Relaxed point defects in Ba3Th3Ni2Zn4Si6 (C2/m)

Each is one defect in a periodic cell, named by the atoms that it adds and removes. Nearby atoms may have rearranged, and its site needn't be the most stable one. Unless it was free, the lattice is the bulk crystal's, which may come from another functional.

One Ba vacancy (Ba8Ni6Si18Th9Zn12), relaxed in r2SCAN:
53
Lattice="7.292 0 -9.0604 3.6458 -6.3004 9.0794 0.0005 0 -27.2192" pbc="T T T"
Th 7.285 -0.012 -31.732
Si 9.667 -4.292 -29.88
Ni 4.836 -0.012 -29.852
Si 6.041 -2.03 -29.74
Ba 7.374 -4.232 -27.211
Ba 3.653 -2.023 -27.207
Zn 6.099 -2.117 -24.669
Ni 2.454 -0.01 -24.586
Th 7.292 -4.277 -22.67
Th 3.643 -2.03 -22.698
Si 6.033 -2.028 -20.782
Zn 4.824 -4.157 -20.696
Zn 1.242 -2.124 -20.692
Zn 8.486 -2.117 -20.671
Si 2.498 -0.006 -20.737
Si 6.124 -6.291 -20.638
Si 9.672 -4.291 -20.639
Ba 7.142 -0.073 -18.159
Ba 3.646 -6.196 -18.14
Ba 7.21 -4.232 -18.129
Ba 0.151 -0.073 -18.121
Si 8.459 -6.298 -15.658
Zn 2.468 -4.157 -15.584
Zn 6.051 -2.124 -15.588
Si 4.918 -4.292 -15.46
Si 1.26 -2.028 -15.498
Si 4.795 -0.006 -15.542
Th 7.317 -4.276 -13.595
Th 3.649 -2.03 -13.582
Ni 8.503 -6.284 -11.756
Ni 4.838 -0.01 -11.693
Si 9.687 -4.252 -11.589
Zn 4.855 -4.202 -11.603
Si 6.038 -2.036 -11.58
Zn 8.488 -2.111 -11.547
Ba 7.292 -4.465 -9.06
Ba 3.64 -2.023 -9.073
Zn 2.442 -4.189 -6.575
Zn 6.096 -2.111 -6.574
Si 4.897 -4.252 -6.532
Si 1.252 -2.03 -6.54
Ni 6.081 -6.284 -6.365
Ni 2.457 -0.012 -6.428
Th 3.646 -6.284 -4.53
Th 7.267 -4.276 -4.526
Th 3.646 -2.014 -4.53
Th 0.008 -0.012 -4.547
Si 6.125 -6.298 -2.462
Zn 4.85 -4.189 -2.485
Si 8.46 -6.291 2.517
Si 4.912 -4.291 2.518
Zn 2.437 -4.202 2.542
Si 1.255 -2.036 2.519

One Th vacancy (Ba9Ni6Si18Th8Zn12), relaxed in r2SCAN:
53
Lattice="7.292 0 -9.0604 3.6458 -6.3004 9.0794 0.0005 0 -27.2192" pbc="T T T"
Si 9.665 -4.253 -29.802
Ni 4.754 0 -29.803
Si 6.008 -1.985 -29.747
Si 2.43 0 -29.732
Ba 3.646 -1.991 -27.213
Zn 6.114 -2.119 -24.657
Si 4.863 0 -24.693
Zn 9.798 -4.333 -24.561
Ni 2.539 0 -24.623
Th 7.301 -4.307 -22.67
Th 3.637 -1.993 -22.676
Zn 1.141 -1.967 -20.785
Ni 4.896 0 -20.758
Si 9.653 -4.315 -20.668
Zn 4.824 -4.181 -20.69
Si 6.037 -2.042 -20.705
Zn 8.499 -2.142 -20.635
Si 2.577 0 -20.526
Ba 0.025 0 -18.169
Ba 7.292 -4.31 -18.133
Ba 3.629 -2.069 -18.114
Si 4.931 -4.315 -15.599
Zn 6.085 -2.142 -15.632
Si 4.808 0 -15.612
Si 1.273 -2.047 -15.544
Ni 2.455 0 -15.474
Th 7.283 -4.307 -13.596
Th 3.646 -2.044 -13.603
Th 0.012 0 -13.571
Th 7.28 0 -13.636
Zn 4.787 -4.333 -11.706
Si 6.019 -2.047 -11.663
Ni 4.838 0 -11.732
Si 9.683 -4.258 -11.625
Zn 8.47 -2.119 -11.61
Si 2.485 0 -11.595
Ba 3.664 -2.069 -9.092
Ba 0 0 -9.073
Ba 7.274 -4.231 -9.035
Ba 7.267 0 -9.038
Si 4.716 0 -6.68
Si 4.919 -4.253 -6.464
Zn 2.468 -4.181 -6.517
Si 1.256 -2.042 -6.502
Zn 6.152 -1.967 -6.421
Ni 2.396 0 -6.448
Th 7.292 -4.256 -4.524
Th 3.655 -1.993 -4.531
Zn 4.853 -4.158 -2.495
Ba 7.309 -4.231 -0.013
Zn 2.439 -4.158 2.507
Si 1.285 -1.985 2.541
Si 4.901 -4.258 2.577

One Ni vacancy (Ba9Ni5Si18Th9Zn12), relaxed in r2SCAN:
53
Lattice="7.292 0 -9.0604 3.6458 -6.3004 9.0794 0.0005 0 -27.2192" pbc="T T T"
Th 7.285 0 -31.796
Ni 4.848 0 -29.889
Si 9.68 -4.266 -29.764
Zn 8.498 -2.11 -29.784
Si 6.033 -2.023 -29.779
Si 2.489 0 -29.691
Ba 3.645 -2.011 -27.198
Ba 0.007 0 -27.215
Zn 6.123 -2.12 -24.693
Si 4.932 0 -24.675
Th 7.292 -4.28 -22.683
Th 3.656 -2.04 -22.745
Si 2.493 0 -20.76
Ni 4.84 0 -20.846
Si 9.679 -4.277 -20.699
Zn 4.846 -4.185 -20.692
Zn 8.487 -2.125 -20.664
Si 6.026 -2.032 -20.711
Ba 3.646 -2.019 -18.172
Ba 0.008 0 -18.171
Ba 7.284 0 -18.159
Ba 7.291 -4.289 -18.118
Si 4.799 0 -15.659
Zn 2.429 -4.168 -15.626
Si 4.848 -4.167 -15.563
Zn 6.079 -2.086 -15.619
Si 1.263 -2.029 -15.644
Ni 2.445 0 -15.519
Th 7.302 -4.26 -13.665
Th 3.627 -2.002 -13.608
Th 0.038 0 -13.609
Th 7.288 0 -13.607
Ni 4.849 0 -11.726
Si 9.671 -4.269 -11.632
Zn 4.852 -4.19 -11.644
Zn 8.492 -2.115 -11.612
Si 6.033 -2.034 -11.624
Si 2.485 0 -11.583
Ba 7.292 -4.281 -9.092
Ba 3.648 -2.021 -9.089
Si 4.909 -4.272 -6.564
Zn 2.476 -4.18 -6.554
Si 4.806 0 -6.565
Zn 9.725 -4.214 -6.54
Zn 6.075 -2.132 -6.547
Si 8.494 -2.134 -6.484
Si 1.26 -2.028 -6.529
Ni 2.446 0 -6.433
Th 7.272 -4.299 -4.529
Th 3.646 -2.021 -4.543
Zn 4.841 -4.175 -2.524
Ba 7.294 -4.279 -0.009
Si 4.906 -4.272 2.55

One Zn vacancy (Ba9Ni6Si18Th9Zn11), relaxed in r2SCAN:
53
Lattice="7.292 0 -9.0604 3.6458 -6.3004 9.0794 0.0005 0 -27.2192" pbc="T T T"
Th 7.276 -0.027 -31.711
Si 9.686 -4.279 -29.765
Si 6.039 -2.041 -29.736
Ba 3.646 -2.013 -27.224
Zn 9.723 -4.219 -24.673
Zn 6.091 -2.114 -24.686
Si 4.812 0 -24.701
Th 7.289 -4.286 -22.671
Th 3.645 -2.015 -22.684
Ni 8.484 -6.297 -20.782
Ni 4.847 -0.004 -20.805
Si 9.676 -4.267 -20.664
Zn 4.839 -4.197 -20.692
Zn 1.23 -2.113 -20.653
Zn 8.504 -2.117 -20.685
Si 6.032 -2.032 -20.682
Si 6.124 -6.296 -20.64
Ba 7.254 -4.22 -18.064
Ba 3.707 -2.016 -18.071
Ba 7.264 -0.06 -18.061
Si 1.252 -2.036 -15.592
Ni 6.101 -6.287 -15.508
Si 4.852 -4.33 -15.536
Ni 2.439 -0.009 -15.524
Th 7.279 -4.224 -13.665
Th 3.693 -2.029 -13.691
Th 7.248 -0.038 -13.688
Ni 4.847 -0.006 -11.752
Si 6.151 -6.291 -11.588
Si 9.666 -4.279 -11.615
Zn 4.847 -4.183 -11.626
Zn 8.488 -2.109 -11.617
Si 6.029 -2.028 -11.636
Si 2.491 -0.019 -11.6
Ba 3.655 -6.298 -9.073
Ba 7.291 -4.263 -9.079
Ba 3.643 -2.03 -9.082
Zn 6.092 -2.111 -6.563
Si 4.79 -0.014 -6.568
Si 8.414 -6.207 -6.515
Si 4.924 -4.277 -6.531
Zn 2.476 -4.183 -6.541
Si 1.342 -2.042 -6.466
Th 3.648 -6.299 -4.535
Th 7.277 -4.243 -4.492
Th 3.681 -2.033 -4.497
Zn 4.835 -4.213 -2.498
Ba 10.932 -6.293 0.003
Ba 7.293 -4.294 0.005
Zn 2.423 -4.15 2.522
Si 1.259 -2.002 2.529
Ni 6.085 -6.294 2.645
Si 4.906 -4.262 2.562

One Si vacancy (Ba9Ni6Si17Th9Zn12), relaxed in r2SCAN:
53
Lattice="7.292 0 -9.0604 3.6458 -6.3004 9.0794 0.0005 0 -27.2192" pbc="T T T"
Th 7.284 0 -31.735
Ni 4.856 0 -29.864
Si 9.693 -4.256 -29.778
Zn 8.498 -2.108 -29.731
Si 6.037 -2.033 -29.72
Si 2.496 0 -29.669
Ba 3.663 -2.009 -27.169
Zn 6.131 -2.169 -24.63
Ni 2.101 0 -24.456
Th 3.637 -2.025 -22.69
Th 7.312 -4.307 -22.649
Ni 4.845 0 -20.894
Zn 4.861 -4.178 -20.67
Zn 8.489 -2.12 -20.653
Si 6.036 -2.03 -20.698
Si 2.489 0 -20.656
Si 9.683 -4.267 -20.64
Ba 3.654 -2.015 -18.154
Ba 7.309 -4.292 -18.09
Ba 0.008 0 -18.135
Ba 7.289 0 -18.144
Zn 2.442 -4.187 -15.624
Si 4.894 -4.195 -15.622
Zn 6.1 -2.088 -15.602
Si 1.276 -2.024 -15.623
Si 4.805 0 -15.63
Ni 2.45 0 -15.486
Th 7.283 -4.275 -13.611
Th 3.642 -2.02 -13.598
Th 0.039 0 -13.61
Ni 4.855 0 -11.734
Si 9.681 -4.27 -11.619
Zn 4.852 -4.192 -11.591
Zn 8.507 -2.122 -11.59
Si 6.047 -2.045 -11.638
Si 2.486 0 -11.585
Ba 7.3 -4.285 -9.075
Ba 3.66 -2.018 -9.084
Ba 7.272 0 -9.085
Si 4.817 0 -6.569
Si 4.922 -4.277 -6.544
Zn 2.484 -4.131 -6.49
Zn 6.087 -2.114 -6.544
Si 1.26 -2.013 -6.537
Ni 2.463 0 -6.419
Th 7.288 -4.281 -4.518
Th 3.666 -1.994 -4.509
Th 0.014 0 -4.531
Zn 4.843 -4.181 -2.513
Ba 7.306 -4.283 -0.005
Si 4.906 -4.288 2.542
Zn 2.454 -4.212 2.538
Si 1.248 -2.105 2.518
